Relaxed crystal structures

CrNbS5 (P21/m), relaxed in r2SCAN+rVV10:
{"group": "P2_1/m", "cell": {"a": 8.683, "b": 3.394, "c": 9.926, "beta": 116.26}, "sites": [["Cr", "2e", 0.0752, 0.25, 0.3981], ["Nb", "2e", 0.7699, 0.25, 0.86], ["S", "2e", 0.0153, 0.25, 0.1344], ["S", "2e", 0.1365, 0.25, 0.6499], ["S", "2e", 0.3421, 0.25, 0.0162], ["S", "2e", 0.4699, 0.25, 0.2478], ["S", "2e", 0.7242, 0.25, 0.5868]]}

CrNbTe5 (P21/m), relaxed in r2SCAN+rVV10:
{"group": "P2_1/m", "cell": {"a": 9.99, "b": 3.766, "c": 11.355, "beta": 115.5}, "sites": [["Cr", "2e", 0.0706, 0.25, 0.388], ["Nb", "2e", 0.7653, 0.25, 0.8723], ["Te", "2e", 0.0221, 0.25, 0.1336], ["Te", "2e", 0.1385, 0.25, 0.6461], ["Te", "2e", 0.3277, 0.25, -0.0148], ["Te", "2e", 0.4694, 0.25, 0.2544], ["Te", "2e", 0.7234, 0.25, 0.5951]]}

TiNbSe5 (P-1), relaxed in r2SCAN+rVV10:
{"group": "P-1", "cell": {"a": 3.538, "b": 9.278, "c": 10.545, "alpha": 115.48, "beta": 90.11, "gamma": 90.29}, "sites": [["Ti", "2i", 0.213, 0.4305, 0.0967], ["Nb", "2i", 0.2524, 0.7266, 0.6352], ["Se", "2i", 0.2433, 0.0363, 0.249], ["Se", "2i", 0.2473, 0.1654, 0.4937], ["Se", "2i", 0.2505, 0.4855, 0.3663], ["Se", "2i", 0.2632, 0.3486, 0.8392], ["Se", "2i", 0.2628, 0.7744, 0.9116]]}

MnTiSe5 (P21/m), relaxed in r2SCAN+rVV10:
{"group": "P2_1/m", "cell": {"a": 9.105, "b": 3.554, "c": 10.262, "beta": 113.83}, "sites": [["Mn", "2e", 0.0767, 0.25, 0.3898], ["Ti", "2e", 0.7642, 0.25, 0.8671], ["Se", "2e", 0.0267, 0.25, 0.1343], ["Se", "2e", 0.1268, 0.25, 0.645], ["Se", "2e", 0.3264, 0.25, -0.0055], ["Se", "2e", 0.4648, 0.25, 0.2427], ["Se", "2e", 0.7258, 0.25, 0.5882]]}

ScNbTe5 (P21/m), relaxed in r2SCAN+rVV10:
{"group": "P2_1/m", "cell": {"a": 10.158, "b": 3.82, "c": 11.917, "beta": 117.61}, "sites": [["Sc", "2e", 0.0626, 0.25, 0.3935], ["Nb", "2e", 0.7685, 0.25, 0.8663], ["Te", "2e", 0.0167, 0.25, 0.1279], ["Te", "2e", 0.1692, 0.25, 0.6631], ["Te", "2e", 0.3303, 0.25, 0.0043], ["Te", "2e", 0.4649, 0.25, 0.2624], ["Te", "2e", 0.7172, 0.25, 0.5979]]}

CrTiTe5 (P21/m), relaxed in r2SCAN+rVV10:
{"group": "P2_1/m", "cell": {"a": 9.874, "b": 3.777, "c": 11.434, "beta": 117.68}, "sites": [["Cr", "2e", 0.0778, 0.25, 0.3893], ["Ti", "2e", 0.7519, 0.25, 0.865], ["Te", "2e", 0.0296, 0.25, 0.134], ["Te", "2e", 0.1331, 0.25, 0.6443], ["Te", "2e", 0.327, 0.25, -0.0085], ["Te", "2e", 0.4871, 0.25, 0.2635], ["Te", "2e", 0.7142, 0.25, 0.5913]]}
